Relaxed point defects in ZrPd (Cmcm)

Each is one defect in a periodic cell, named by the atoms that it adds and removes. Nearby atoms may have rearranged, and its site needn't be the most stable one. Unless it was free, the lattice is the bulk crystal's, which may come from another functional.

One interstitial H atom (HPd4Zr4), relaxed in r2SCAN with the lattice free:
9
Lattice="-1.6187 5.1672 0.0081 -3.4743 -0.0848 -4.2809 -3.4063 -0.0457 4.2295" pbc="T T T"
Zr -3.605 1.403 -3.011
Pd -1.555 0.741 -1.158
Pd -5.6 0.783 -1.171
H -3.48 2.421 -1.125
Zr -5.19 3.587 -0.973
Zr -3.508 1.329 0.718
Pd -7.096 4.159 0.917
Pd -3.181 4.19 1.053
Zr -5.109 3.496 2.901
